Relaxed structures from a DFT study of Fe on Hf's site in free-standing monolayer 1T-HfS2

They can include metastable forms and reference structures, such as a clean host or a free molecule. Learned potentials proposed many of the starting structures, and made any amorphous part.

A slab (FeHf35S72, charge +1, net moment 3 μB), relaxed in HSE06:
108
Lattice="21.8967 0 0 -10.9484 18.9631 0 0 0 19" pbc="T T F"
S 1.916 1.106 7.897
S 5.599 1.104 7.989
S 3.756 4.298 7.989
S 9.15 1.054 8.143
S -0.026 4.153 8.122
S 7.404 4.275 8.078
S 18.1 4.28 8.055
S 1.814 7.37 8.147
S 5.489 7.398 8.143
S 12.756 13.536 8.057
S -3.659 16.849 8.147
S -7.367 16.864 8.124
S 20.113 1.035 8.162
S 12.775 1.062 8.18
S 16.421 1.055 8.2
S 10.991 4.238 8.174
S 14.594 4.229 8.212
S -1.849 7.363 8.189
S 9.166 7.4 8.174
S 12.792 7.385 8.23
S 16.41 7.377 8.222
S -3.667 10.525 8.208
S -0.01 10.531 8.182
S 3.638 10.537 8.176
S 7.308 10.533 8.181
S 10.96 10.524 8.212
S 14.594 10.523 8.222
S -5.496 13.681 8.189
S -1.833 13.69 8.182
S 1.813 13.689 8.191
S 5.46 13.703 8.182
S 9.124 13.695 8.201
S -0.004 16.845 8.175
S 3.648 16.84 8.181
S 7.299 16.854 8.182
S 10.952 16.903 8.166
Hf 3.712 0.152 9.263
Hf 1.987 3.141 9.262
Hf 19.834 3.239 9.289
Hf 12.722 15.557 9.292
Hf 5.566 3.213 9.439
Fe 10.823 18.893 9.351
Hf 7.327 0.004 9.567
Hf 9.153 3.166 9.57
Hf 12.754 3.153 9.626
Hf 0.015 6.28 9.576
Hf 3.667 6.344 9.567
Hf 7.318 6.343 9.57
Hf 10.957 6.326 9.644
Hf -1.809 9.48 9.609
Hf 1.821 9.471 9.601
Hf 5.475 9.499 9.593
Hf 9.108 9.467 9.627
Hf 0 12.643 9.63
Hf 3.642 12.64 9.623
Hf -3.643 12.657 9.609
Hf 7.284 12.668 9.592
Hf -5.502 15.837 9.577
Hf -1.836 15.806 9.601
Hf 1.819 15.798 9.624
Hf 5.475 15.805 9.635
Hf 3.667 18.937 9.592
Hf 7.359 18.928 9.65
Hf 0.016 18.956 9.593
Hf 16.337 3.122 9.651
Hf 14.587 6.317 9.682
Hf -3.671 6.374 9.662
Hf 12.765 9.473 9.682
Hf 16.419 9.479 9.652
Hf -7.263 12.596 9.662
Hf 10.873 12.586 9.653
Hf 9.12 15.866 9.653
S 3.743 2.162 10.81
S -1.819 5.136 10.943
S 1.847 5.136 10.901
S -7.409 14.819 10.944
S -5.577 17.995 10.902
S 0.531 1.475 10.999
S 7.293 2.133 10.957
S 10.938 2.102 11.039
S 18.326 2.168 10.97
S 5.493 5.25 10.957
S 9.113 5.262 11.026
S 0.003 8.374 11.025
S 3.648 8.402 11.021
S 7.289 8.421 11.039
S -1.836 11.582 11.049
S 1.816 11.567 11.048
S 5.47 11.581 11.04
S -3.695 14.779 11.025
S -0.023 14.752 11.048
S 11.04 14.785 10.972
S -1.848 17.922 11.021
S 1.816 17.91 11.039
S -9.408 18.687 10.996
S 14.587 2.084 11.073
S 12.764 5.255 11.085
S 16.434 5.253 11.072
S -3.635 8.425 11.084
S 10.933 8.426 11.085
S 14.605 8.432 11.103
S -5.47 11.603 11.084
S 9.098 11.59 11.073
S 12.766 11.606 11.072
S 3.641 14.744 11.055
S 7.296 14.738 11.053
S 5.464 17.914 11.051
S 9.085 17.887 11.057

A slab (FeHf35S72, net moment 2 μB), relaxed in HSE06:
108
Lattice="21.8967 0 0 -10.9484 18.9631 0 0 0 19" pbc="T T F"
S 0 4.213 8.048
S 3.636 4.197 8.047
S 18.263 4.196 8.044
S 1.699 0.971 8.121
S 5.449 1.04 8.061
S 9.115 1.044 8.066
S 12.78 1.044 8.063
S 16.449 1.041 8.056
S 20.199 0.971 8.116
S 7.294 4.212 8.053
S 10.948 4.212 8.052
S 14.602 4.212 8.05
S -1.82 7.37 8.073
S 1.821 7.369 8.073
S 5.463 7.373 8.064
S 9.121 7.38 8.056
S 12.776 7.38 8.055
S 16.434 7.374 8.063
S -3.646 10.539 8.079
S 0 10.535 8.081
S 3.646 10.538 8.077
S 7.297 10.55 8.068
S 10.948 10.548 8.062
S 14.6 10.551 8.069
S -5.478 13.705 8.086
S -1.826 13.696 8.085
S 1.825 13.695 8.083
S 5.478 13.705 8.082
S 9.133 13.739 8.077
S 12.765 13.739 8.078
S -7.309 16.852 8.083
S -3.659 16.852 8.083
S -0.001 16.85 8.079
S 3.658 16.851 8.078
S 7.311 16.852 8.081
S 10.949 17.017 8.156
Fe -0.001 0.001 9.5
Hf 3.605 0 9.501
Hf 7.283 0 9.503
Hf 10.948 0 9.5
Hf 14.614 0 9.496
Hf 18.291 0 9.498
Hf 1.81 3.12 9.461
Hf 20.086 3.12 9.462
Hf 5.463 3.151 9.481
Hf 9.12 3.159 9.484
Hf 12.777 3.159 9.482
Hf 16.433 3.151 9.476
Hf -3.641 6.307 9.494
Hf 0 6.302 9.506
Hf 3.641 6.307 9.497
Hf 7.295 6.318 9.486
Hf 10.948 6.322 9.483
Hf 14.602 6.319 9.484
Hf -5.474 9.481 9.501
Hf -1.824 9.476 9.511
Hf 1.824 9.476 9.51
Hf 5.474 9.482 9.5
Hf 9.125 9.488 9.49
Hf 12.772 9.488 9.49
Hf -3.653 12.645 9.517
Hf 0 12.641 9.517
Hf 3.653 12.645 9.514
Hf -7.307 12.656 9.507
Hf 7.307 12.656 9.503
Hf 10.948 12.662 9.494
Hf -9.138 15.843 9.537
Hf -5.485 15.813 9.524
Hf -1.828 15.804 9.517
Hf 1.828 15.804 9.515
Hf 5.486 15.813 9.518
Hf 9.138 15.843 9.538
S 0 1.946 10.844
S 3.638 2.111 10.918
S 7.291 2.112 10.921
S 10.949 2.113 10.92
S 14.607 2.111 10.917
S 18.258 2.111 10.916
S -1.816 5.224 10.922
S 1.816 5.224 10.923
S 5.471 5.258 10.918
S 9.123 5.268 10.916
S 12.775 5.267 10.915
S 16.426 5.257 10.915
S -3.651 8.412 10.932
S 0 8.415 10.939
S 3.652 8.414 10.932
S 7.302 8.425 10.923
S 10.948 8.429 10.92
S 14.595 8.424 10.922
S -5.485 11.59 10.938
S -1.827 11.583 10.946
S 1.828 11.584 10.944
S 5.485 11.591 10.936
S 9.128 11.594 10.927
S 12.768 11.594 10.928
S -3.653 14.751 10.95
S 0.001 14.751 10.947
S 3.654 14.752 10.946
S -5.5 17.923 10.943
S -1.831 17.919 10.936
S 1.833 17.919 10.933
S 5.499 17.923 10.938
S -9.251 17.992 10.882
S 9.249 17.992 10.878
S -7.315 14.768 10.956
S 7.313 14.767 10.953
S 10.949 14.75 10.952

A slab (FeHf35S72, net moment 4 μB), relaxed in HSE06:
108
Lattice="21.8967 0 0 -10.9484 18.9631 0 0 0 19" pbc="T T F"
S 20.105 1.036 7.967
S 16.393 1.062 7.984
S 0.037 4.212 8.017
S 14.577 4.227 8.024
S 18.227 4.238 7.983
S 7.32 16.829 8.015
S 3.648 16.854 8.049
S 5.415 1.018 8.135
S 9.104 1.046 8.082
S 12.762 1.049 8.052
S 3.638 4.179 8.072
S 7.281 4.203 8.077
S 10.931 4.216 8.056
S -1.822 7.379 8.05
S 1.829 7.369 8.06
S 5.464 7.368 8.066
S 9.114 7.381 8.063
S 12.764 7.39 8.055
S 16.422 7.388 8.051
S -3.649 10.547 8.08
S 0.001 10.538 8.07
S 3.65 10.536 8.065
S 7.3 10.548 8.064
S 10.95 10.557 8.074
S 14.597 10.557 8.08
S -5.475 13.715 8.115
S -1.829 13.699 8.094
S 1.824 13.695 8.07
S 5.482 13.697 8.058
S 9.149 13.725 8.069
S 12.777 13.766 8.132
S -3.665 16.85 8.116
S -0.009 16.852 8.08
S 1.726 0.95 8.179
S -7.306 16.864 8.178
S 10.992 16.994 8.174
Hf 18.275 0.036 9.339
Hf 20.052 3.125 9.336
Hf 16.416 3.164 9.43
Fe 0.002 0.001 9.495
Hf 7.291 0.002 9.529
Hf 10.949 0.001 9.502
Hf 14.608 0 9.474
Hf 1.804 3.126 9.499
Hf 5.459 3.145 9.52
Hf 9.116 3.163 9.503
Hf 12.768 3.163 9.472
Hf -3.645 6.316 9.475
Hf -0.008 6.301 9.479
Hf 3.64 6.307 9.496
Hf 7.291 6.32 9.497
Hf 10.944 6.326 9.488
Hf 14.595 6.326 9.472
Hf -5.474 9.483 9.502
Hf -1.82 9.477 9.499
Hf 1.826 9.475 9.497
Hf 5.474 9.484 9.494
Hf 9.122 9.492 9.495
Hf 12.769 9.49 9.501
Hf -3.646 12.64 9.533
Hf 0.005 12.641 9.512
Hf 3.658 12.647 9.496
Hf -7.304 12.652 9.527
Hf 7.308 12.661 9.494
Hf 10.954 12.666 9.515
Hf -1.82 15.804 9.534
Hf 1.832 15.804 9.498
Hf 5.49 15.821 9.478
Hf 9.146 15.844 9.495
Hf -5.468 15.8 9.574
Hf -9.106 15.844 9.661
Hf -7.321 18.927 9.667
S -0.041 1.968 10.817
S 18.258 2.103 10.824
S 9.221 18.016 10.819
S 10.956 2.115 10.925
S 14.614 2.116 10.889
S -1.825 5.201 10.868
S 1.8 5.243 10.925
S 5.465 5.271 10.935
S 9.122 5.273 10.928
S 12.775 5.268 10.909
S 16.424 5.251 10.889
S -3.647 8.409 10.922
S 0 8.409 10.921
S 3.649 8.418 10.926
S 7.297 8.432 10.926
S 10.944 8.43 10.927
S 14.596 8.42 10.924
S -1.814 11.575 10.946
S 1.836 11.584 10.932
S 5.485 11.597 10.925
S 9.118 11.598 10.932
S 12.767 11.588 10.948
S 0.019 14.748 10.946
S 3.668 14.761 10.92
S 7.311 14.785 10.921
S 1.844 17.919 10.922
S 5.531 17.945 10.867
S 3.626 2.139 10.982
S 7.299 2.114 10.951
S -5.475 11.579 10.952
S -7.28 14.729 11.019
S -3.629 14.739 10.981
S 10.91 14.755 10.978
S -9.159 17.93 11.033
S -5.446 17.904 11.021
S -1.815 17.917 10.953

A slab (FeHf35S72, charge -1, net moment 5 μB), relaxed in r2SCAN+rVV10:
108
Lattice="21.7999 0 0 -10.8999 18.8793 0 0 0 19" pbc="T T F"
S 1.781 1.026 8.07
S 5.444 1.042 8.059
S 9.083 1.046 8.07
S 12.718 1.046 8.07
S 16.356 1.042 8.059
S 20.02 1.025 8.07
S 0.001 4.197 8.051
S 3.627 4.193 8.055
S 7.27 4.198 8.063
S 10.9 4.197 8.072
S 14.531 4.197 8.063
S 18.174 4.192 8.054
S -1.812 7.341 8.063
S 1.814 7.342 8.065
S 5.449 7.344 8.069
S 9.085 7.344 8.075
S 12.716 7.344 8.075
S 16.351 7.344 8.068
S -3.633 10.491 8.068
S 0.001 10.49 8.069
S 3.634 10.491 8.072
S 7.267 10.492 8.076
S 10.9 10.488 8.072
S 14.533 10.492 8.074
S -5.45 13.64 8.074
S -1.817 13.636 8.072
S 1.819 13.636 8.075
S 5.45 13.64 8.077
S 9.083 13.643 8.068
S 12.717 13.644 8.067
S -7.265 16.778 8.061
S -3.637 16.777 8.072
S 0.001 16.779 8.073
S 3.638 16.777 8.074
S 7.265 16.777 8.062
S 10.9 16.822 8.078
Hf 3.564 0 9.495
Hf 7.242 0 9.503
Hf 10.9 0 9.507
Hf 14.559 0.001 9.503
Hf 18.235 0.001 9.494
Hf -1.782 3.086 9.49
Hf 1.781 3.088 9.491
Hf 5.428 3.134 9.479
Hf 9.076 3.142 9.502
Hf 12.723 3.142 9.503
Hf 16.37 3.136 9.479
Hf -3.619 6.271 9.496
Hf 0.001 6.27 9.509
Hf 3.622 6.271 9.497
Hf 7.259 6.289 9.504
Hf 10.9 6.293 9.511
Hf 14.541 6.29 9.503
Hf -5.449 9.439 9.505
Hf -1.817 9.432 9.503
Hf 1.818 9.431 9.506
Hf 5.45 9.44 9.509
Hf 9.083 9.447 9.51
Hf 12.718 9.449 9.51
Hf -7.279 12.608 9.508
Hf -3.641 12.59 9.509
Hf 0.001 12.586 9.509
Hf 3.641 12.59 9.513
Hf 7.28 12.608 9.509
Hf 10.899 12.61 9.492
Hf -5.47 15.745 9.521
Hf -1.823 15.737 9.511
Hf 1.824 15.738 9.513
Hf 5.47 15.745 9.523
Hf -9.117 15.79 9.502
Hf 9.116 15.793 9.503
Fe -10.898 18.877 9.491
S 0 2.054 10.91
S 3.632 2.099 10.932
S 7.259 2.101 10.934
S 10.9 2.1 10.942
S 14.542 2.102 10.934
S 18.169 2.099 10.932
S -1.816 5.232 10.931
S 1.816 5.232 10.932
S 5.447 5.237 10.933
S 9.081 5.242 10.943
S 12.72 5.243 10.943
S 16.354 5.236 10.932
S -3.633 8.385 10.935
S 0 8.387 10.938
S 3.633 8.384 10.938
S 7.267 8.389 10.946
S 10.9 8.392 10.948
S 14.535 8.389 10.944
S -5.453 11.537 10.942
S -1.817 11.534 10.94
S 1.817 11.535 10.943
S 5.454 11.537 10.945
S 9.089 11.542 10.944
S 12.712 11.542 10.943
S -7.277 14.691 10.944
S -3.634 14.684 10.946
S 0 14.684 10.944
S 3.635 14.685 10.949
S 7.278 14.691 10.945
S 10.901 14.686 10.943
S -5.461 17.839 10.939
S -1.82 17.835 10.941
S 1.821 17.835 10.942
S 5.462 17.839 10.94
S -9.123 17.856 10.917
S 9.122 17.856 10.917

A slab (FeHf35S72, charge -1, net moment 5 μB), relaxed in HSE06:
108
Lattice="21.8967 0 0 -10.9484 18.9631 0 0 0 19" pbc="T T F"
S 10.948 4.211 8.05
S 9.121 7.376 8.049
S 12.776 7.376 8.049
S 10.948 10.538 8.049
S 1.786 1.031 8.084
S 5.465 1.044 8.063
S 9.121 1.044 8.064
S 12.775 1.045 8.063
S 16.432 1.045 8.063
S 20.111 1.031 8.083
S 0 4.218 8.069
S 3.637 4.211 8.064
S 7.296 4.212 8.05
S 14.601 4.212 8.05
S 18.259 4.211 8.064
S -1.817 7.376 8.08
S 1.817 7.375 8.08
S 5.465 7.377 8.063
S 16.432 7.377 8.064
S -3.643 10.539 8.079
S 0 10.536 8.087
S 3.643 10.539 8.078
S 7.292 10.542 8.063
S 14.605 10.542 8.063
S -5.469 13.702 8.08
S -1.824 13.695 8.087
S 1.823 13.695 8.087
S 5.47 13.702 8.079
S 9.12 13.707 8.062
S 12.776 13.708 8.062
S -3.653 16.849 8.08
S 0 16.849 8.079
S 3.652 16.849 8.079
S -7.295 16.854 8.068
S 7.295 16.855 8.067
S 10.949 16.901 8.082
Hf 3.58 0 9.501
Hf 7.273 0 9.501
Hf 10.948 0 9.501
Hf 14.624 0.001 9.5
Hf 18.316 0.001 9.501
Hf -1.789 3.1 9.502
Hf 1.789 3.101 9.503
Hf 5.453 3.148 9.477
Hf 16.443 3.15 9.478
Hf 9.116 3.156 9.482
Hf 12.779 3.156 9.482
Hf -3.636 6.298 9.5
Hf 0 6.297 9.526
Hf 3.637 6.299 9.501
Hf 7.291 6.317 9.481
Hf 10.948 6.321 9.477
Hf 14.605 6.318 9.481
Hf -5.474 9.481 9.501
Hf -1.826 9.473 9.519
Hf 1.826 9.473 9.518
Hf 5.474 9.481 9.5
Hf 9.123 9.489 9.481
Hf 12.774 9.49 9.481
Hf -3.657 12.646 9.519
Hf 0 12.642 9.523
Hf 3.657 12.645 9.517
Hf -7.312 12.664 9.501
Hf 7.312 12.664 9.5
Hf 10.948 12.666 9.476
Hf -5.495 15.815 9.525
Hf -1.831 15.807 9.518
Hf 1.831 15.808 9.518
Hf 5.494 15.815 9.524
Hf -9.158 15.862 9.5
Hf 9.157 15.863 9.5
Fe -10.947 18.961 9.502
S 0 2.065 10.922
S 3.653 2.109 10.934
S 7.296 2.114 10.922
S 10.948 2.115 10.922
S 14.6 2.114 10.921
S 18.244 2.109 10.934
S -1.828 5.256 10.939
S 1.828 5.256 10.94
S 5.479 5.262 10.921
S 9.125 5.268 10.913
S 12.772 5.268 10.913
S 16.417 5.262 10.922
S -3.656 8.422 10.937
S 3.656 8.422 10.937
S 7.306 8.424 10.921
S 10.948 8.427 10.912
S 14.591 8.424 10.921
S -5.483 11.586 10.937
S 1.828 11.587 10.95
S 5.483 11.586 10.936
S 9.131 11.587 10.921
S 12.765 11.587 10.921
S 10.948 14.745 10.932
S -7.311 14.752 10.939
S 3.652 14.75 10.949
S 7.311 14.752 10.937
S -9.16 17.93 10.921
S -5.483 17.919 10.939
S -1.827 17.918 10.937
S 1.827 17.918 10.937
S 5.482 17.918 10.938
S 9.16 17.93 10.92
S 0.001 8.426 10.951
S -1.827 11.587 10.951
S -3.651 14.751 10.951
S 0 14.753 10.951

A slab (FeHf35S72, charge -2, net moment 4 μB), relaxed in r2SCAN+rVV10:
108
Lattice="21.7999 0 0 -10.8999 18.8793 0 0 0 19" pbc="T T F"
S 5.456 1.042 8.043
S 1.822 1.053 8.028
S 7.266 4.195 8.039
S 10.901 4.192 8.045
S 9.08 7.343 8.041
S 12.72 7.342 8.044
S 10.9 10.488 8.039
S 12.726 13.631 8.042
S -7.252 16.775 8.039
S 10.903 16.77 8.037
S 9.086 1.04 8.056
S 12.719 1.04 8.063
S 16.358 1.039 8.073
S 19.994 1.046 8.084
S -0.01 4.197 8.073
S 3.621 4.199 8.056
S 14.535 4.194 8.05
S 18.176 4.195 8.073
S -1.807 7.342 8.083
S 1.803 7.343 8.08
S 5.439 7.347 8.059
S 16.358 7.345 8.063
S -3.624 10.49 8.076
S 0.001 10.488 8.089
S 3.624 10.494 8.078
S 7.257 10.495 8.058
S 14.543 10.49 8.056
S -5.439 13.637 8.069
S -1.812 13.633 8.084
S 1.817 13.634 8.088
S 5.442 13.647 8.079
S 9.074 13.644 8.054
S -3.63 16.771 8.069
S 0.003 16.773 8.076
S 3.638 16.773 8.083
S 7.26 16.791 8.071
Fe -0.001 0 9.499
Hf 3.534 0.003 9.468
Hf 7.229 0 9.494
Hf 10.9 0 9.501
Hf 14.571 0 9.506
Hf 1.755 3.034 9.501
Hf -1.767 3.06 9.533
Hf 5.414 3.131 9.459
Hf 9.071 3.14 9.477
Hf 12.725 3.14 9.484
Hf 16.379 3.132 9.481
Hf -3.614 6.261 9.507
Hf 0.004 6.251 9.541
Hf 3.609 6.252 9.501
Hf 7.251 6.29 9.475
Hf 10.897 6.295 9.475
Hf 14.543 6.291 9.483
Hf -5.45 9.44 9.5
Hf -1.816 9.425 9.525
Hf 1.82 9.423 9.527
Hf 5.45 9.44 9.5
Hf 9.079 9.455 9.473
Hf 12.716 9.456 9.476
Hf -7.286 12.619 9.494
Hf -3.644 12.589 9.518
Hf 0.002 12.584 9.526
Hf 3.649 12.589 9.526
Hf 7.292 12.628 9.499
Hf 10.896 12.629 9.459
Hf -5.48 15.749 9.52
Hf -1.826 15.739 9.518
Hf 1.829 15.739 9.523
Hf 5.485 15.748 9.541
Hf -9.134 15.819 9.468
Hf 9.144 15.848 9.499
Hf 7.364 18.877 9.532
S 3.64 2.088 10.929
S 7.261 2.106 10.918
S 10.896 2.106 10.925
S 14.53 2.108 10.931
S 1.826 5.234 10.946
S 5.458 5.233 10.921
S 9.082 5.245 10.912
S 12.712 5.247 10.917
S 16.339 5.242 10.932
S -3.643 8.389 10.945
S 3.643 8.384 10.942
S 7.276 8.386 10.923
S 10.899 8.391 10.912
S 14.523 8.389 10.925
S -5.459 11.535 10.938
S 5.461 11.533 10.941
S 9.096 11.537 10.92
S 12.707 11.537 10.917
S -7.276 14.684 10.928
S 7.28 14.681 10.944
S 10.91 14.682 10.927
S -9.096 17.834 10.915
S -5.458 17.84 10.928
S -1.82 17.839 10.938
S 1.814 17.839 10.944
S -0.003 2.109 10.963
S 18.152 2.104 10.961
S -1.826 5.249 10.959
S 0 8.391 10.962
S -1.82 11.537 10.956
S 1.82 11.536 10.959
S -3.635 14.685 10.951
S -0.001 14.687 10.956
S 3.634 14.684 10.961
S 5.444 17.838 10.957
S 9.077 17.827 10.972

A slab (FeHf35S72, charge -2, net moment 4 μB), relaxed in HSE06:
108
Lattice="21.8967 0 0 -10.9484 18.9631 0 0 0 19" pbc="T T F"
S 1.856 1.076 8.03
S 7.3 4.216 8.044
S 10.949 4.21 8.045
S 14.598 4.213 8.048
S 9.12 7.376 8.044
S 12.776 7.375 8.044
S 10.947 10.533 8.043
S -7.282 16.847 8.048
S 10.947 16.814 8.032
S 5.487 1.048 8.052
S 9.127 1.044 8.063
S 12.772 1.044 8.065
S 16.424 1.043 8.073
S 20.062 1.062 8.08
S -0.009 4.223 8.076
S 3.642 4.226 8.063
S 18.256 4.219 8.072
S -1.814 7.38 8.088
S 1.812 7.381 8.089
S 5.465 7.383 8.066
S 16.431 7.38 8.064
S -3.639 10.539 8.086
S 0.001 10.538 8.102
S 3.639 10.542 8.09
S 7.287 10.539 8.066
S 14.608 10.537 8.062
S -5.462 13.698 8.081
S -1.82 13.693 8.099
S 1.823 13.694 8.103
S 5.462 13.704 8.089
S 9.11 13.696 8.062
S 12.785 13.685 8.051
S -3.645 16.845 8.082
S 0.002 16.845 8.087
S 3.651 16.845 8.09
S 7.287 16.861 8.075
Fe -0.001 0 9.497
Hf 3.551 0.003 9.472
Hf 7.262 0 9.501
Hf 10.948 0 9.504
Hf 14.634 0.001 9.505
Hf -1.773 3.076 9.53
Hf 1.765 3.055 9.502
Hf 5.44 3.146 9.463
Hf 16.452 3.145 9.474
Hf 9.112 3.154 9.477
Hf 12.782 3.154 9.479
Hf -3.631 6.289 9.504
Hf 0.003 6.283 9.543
Hf 3.627 6.284 9.505
Hf 7.285 6.318 9.476
Hf 10.947 6.322 9.471
Hf 14.608 6.318 9.478
Hf -5.474 9.482 9.503
Hf -1.825 9.468 9.532
Hf 1.827 9.468 9.536
Hf 5.474 9.482 9.507
Hf 9.121 9.495 9.476
Hf 12.773 9.496 9.476
Hf -3.66 12.646 9.528
Hf 0.001 12.641 9.539
Hf 3.662 12.645 9.536
Hf -7.318 12.674 9.5
Hf 7.321 12.679 9.505
Hf 10.945 12.681 9.463
Hf -5.504 15.819 9.529
Hf -1.834 15.81 9.529
Hf 1.836 15.81 9.532
Hf 5.507 15.818 9.544
Hf 9.182 15.909 9.5
Hf 12.721 15.888 9.471
Hf 7.397 18.96 9.529
S 3.66 2.102 10.928
S 7.297 2.118 10.918
S 10.946 2.118 10.922
S 14.594 2.119 10.924
S 1.837 5.266 10.944
S 5.485 5.259 10.921
S 9.125 5.269 10.908
S 12.769 5.27 10.909
S 16.41 5.265 10.923
S -3.661 8.426 10.944
S 3.66 8.424 10.946
S 7.31 8.422 10.923
S 10.948 8.426 10.908
S 14.587 8.424 10.921
S -5.483 11.583 10.941
S 5.484 11.582 10.946
S 9.137 11.584 10.92
S 12.762 11.585 10.917
S -7.308 14.745 10.93
S 7.308 14.74 10.943
S 10.957 14.742 10.927
S -9.116 17.903 10.92
S -5.478 17.92 10.93
S -1.825 17.92 10.942
S 1.821 17.921 10.945
S 0.001 2.148 10.968
S 18.23 2.116 10.953
S -1.838 5.277 10.953
S -0.001 8.43 10.965
S -1.829 11.588 10.964
S 1.827 11.588 10.967
S 3.649 14.75 10.966
S -3.652 14.751 10.958
S -0.001 14.754 10.964
S 5.462 17.917 10.953
S 9.093 17.888 10.97

A slab (FeHf35S72, charge +2, net moment 4 μB), relaxed in HSE06:
108
Lattice="21.8967 0 0 -10.9484 18.9631 0 0 0 19" pbc="T T F"
S 5.575 1.103 7.948
S 3.742 4.277 7.949
S 1.811 1.046 7.969
S 7.39 4.267 8.035
S 18.099 4.286 8
S 12.761 13.532 8.002
S 20.164 1.036 8.143
S 9.143 1.056 8.088
S 12.777 1.067 8.118
S 16.428 1.064 8.131
S -0.022 4.137 8.091
S 10.986 4.238 8.123
S -1.849 7.361 8.13
S 1.816 7.364 8.089
S 5.486 7.39 8.089
S 9.163 7.396 8.124
S -3.669 10.524 8.147
S -0.009 10.53 8.114
S 3.642 10.533 8.109
S 7.313 10.532 8.12
S -5.498 13.681 8.13
S -1.834 13.69 8.114
S 1.815 13.69 8.117
S 5.468 13.698 8.108
S 9.136 13.695 8.132
S 3.649 16.849 8.108
S -7.377 16.875 8.091
S -3.664 16.853 8.089
S -0.006 16.85 8.108
S 7.304 16.859 8.106
S 10.979 16.944 8.144
S 14.591 4.232 8.158
S 12.788 7.383 8.179
S 16.404 7.379 8.166
S 10.96 10.521 8.16
S 14.592 10.518 8.167
Hf 3.749 0.144 9.249
Hf 1.999 3.175 9.25
Hf 19.823 3.28 9.259
Hf 12.752 15.528 9.261
Fe 10.83 18.895 9.33
Hf 5.578 3.22 9.416
Hf 7.343 -0.001 9.516
Hf 9.156 3.168 9.522
Hf 0.011 6.298 9.516
Hf 7.322 6.345 9.523
Hf 3.67 6.359 9.517
Hf -1.809 9.487 9.545
Hf 1.819 9.478 9.533
Hf 5.474 9.498 9.532
Hf 3.638 12.639 9.548
Hf -3.637 12.653 9.545
Hf 7.278 12.65 9.527
Hf -5.489 15.824 9.516
Hf -1.831 15.8 9.533
Hf 1.816 15.794 9.548
Hf 5.463 15.796 9.543
Hf 3.646 18.941 9.526
Hf 0.015 18.955 9.53
Hf 16.327 3.14 9.601
Hf 12.75 3.159 9.576
Hf 10.955 6.325 9.596
Hf 14.581 6.322 9.632
Hf -3.682 6.392 9.603
Hf 9.111 9.462 9.577
Hf 12.765 9.467 9.633
Hf 16.42 9.48 9.598
Hf -7.254 12.579 9.605
Hf 0.001 12.642 9.558
Hf 10.883 12.57 9.604
Hf 9.098 15.816 9.571
Hf 7.298 18.934 9.569
S 3.736 2.156 10.783
S 7.293 2.125 10.912
S 18.324 2.158 10.907
S 1.841 5.144 10.862
S -1.825 5.151 10.897
S 5.487 5.254 10.912
S -7.4 14.808 10.898
S 11.03 14.791 10.909
S 9.152 17.926 10.922
S -5.573 17.986 10.862
S 0.531 1.462 11.042
S 10.938 2.096 10.983
S 14.588 2.079 11.013
S 9.11 5.26 10.977
S 12.762 5.253 11.035
S 16.435 5.254 11.018
S -3.632 8.43 11.028
S 0.004 8.379 10.964
S 3.645 8.407 10.964
S 7.284 8.424 10.984
S 10.93 8.426 11.036
S -5.463 11.603 11.029
S -1.831 11.585 10.984
S 1.819 11.571 10.978
S 5.471 11.589 10.973
S 9.094 11.595 11.015
S 12.768 11.606 11.02
S 3.648 14.749 10.977
S -3.689 14.778 10.964
S -0.018 14.753 10.978
S 7.301 14.753 10.982
S -1.845 17.917 10.963
S 1.823 17.907 10.972
S 5.479 17.91 10.981
S -9.415 18.69 11.042
S 14.606 8.433 11.052
